Relaxed surfaces of NiZn2B2F14 (R-3)

Miller indices refer to the conventional cell with roughly a = 4.7 Å, c = 32.6 Å. A slab's termination, or an adsorbate's site, needn't be the most stable one. Unless it was free, the lattice is the bulk crystal's, which may come from another functional.

A (0001) slab (2 B, 14 F, 1 Ni and 2 Zn atoms), relaxed in r2SCAN+rVV10:
19
Lattice="4.6613 0 0 -2.3306 4.0368 0 0 0 24.6123" pbc="T T F"
F 0 0 6.996
B 0 0 8.319
F -0.605 1.184 8.864
F 1.608 2.921 8.864
F -1.003 3.968 8.864
Zn 0 2.691 10.077
F 3.214 0.006 11.27
F 0.728 1.25 11.27
F 3.049 2.781 11.27
Ni 0 0 12.306
F -0.719 1.256 13.343
F 1.602 2.786 13.343
F -0.884 4.031 13.343
Zn 2.331 1.346 14.535
F 3.333 0.068 15.748
F 0.723 1.116 15.748
F 2.935 2.853 15.748
B 0 0 16.293
F 0 0 17.617

A (0001) slab (4 B, 28 F, 2 Ni and 4 Zn atoms), relaxed in r2SCAN+rVV10 with the first 20 atoms held:
38
Lattice="4.6613 0 0 -2.3306 4.0368 0 0 0 35.6857" pbc="T T F"
Ni 0 0 12.306
F -0.717 1.256 13.345
F 1.602 2.788 13.345
F -0.885 4.03 13.345
Zn 2.331 1.346 14.536
F 3.336 0.079 15.753
F 0.731 1.109 15.753
F 2.925 2.849 15.753
B 0 0 16.293
F 0 0 17.622
F 0 2.691 18.063
B 0 2.691 19.393
F -0.731 1.583 19.933
F 1.326 2.612 19.933
F -0.594 3.879 19.933
Zn 2.331 1.346 21.15
F 0.717 1.436 22.341
F -1.446 2.698 22.341
F 0.729 3.94 22.341
Ni 0 2.691 23.38
F 0 0 6.996
B 0 0 8.319
F -0.605 1.184 8.864
F 1.608 2.921 8.864
F -1.003 3.968 8.864
Zn 0 2.691 10.077
F 3.214 0.006 11.27
F 0.728 1.25 11.27
F 3.049 2.781 11.27
F -0.728 1.441 24.416
F 1.447 2.686 24.416
F -0.719 3.947 24.416
Zn 0 0 25.608
F 0.605 1.507 26.822
F -1.328 2.76 26.822
F 0.723 3.807 26.822
B 0 2.691 27.367
F 0 2.691 28.69
